Relaxed crystal structures

KNaCaPb (F-43m), relaxed in r2SCAN:
{"group": "F-43m", "cell": {"a": 7.966}, "sites": [["Pb", "4a", 0, 0, 0], ["K", "4b", 0.5, 0.5, 0.5], ["Ca", "4c", 0.25, 0.25, 0.25], ["Na", "4d", 0.75, 0.75, 0.75]]}

KNaCaSn (P4/nmm), relaxed in r2SCAN:
{"group": "P4/nmm", "origin": 2, "cell": {"a": 5.627, "c": 7.915}, "sites": [["Ca", "2a", 0.75, 0.25, 0], ["Na", "2b", 0.75, 0.25, 0.5], ["Sn", "2c", 0.25, 0.25, 0.2277], ["K", "2c", 0.25, 0.25, 0.7102]]}

KNaCaSn (P-3m1), relaxed in r2SCAN:
{"group": "P-3m1", "cell": {"a": 5.561, "c": 10.861}, "sites": [["Ca", "2c", 0, 0, 0.2074], ["Sn", "2d", "1/3", "2/3", 0.2299], ["Na", "2d", "1/3", "2/3", 0.9347], ["K", "2d", "1/3", "2/3", 0.5876]]}
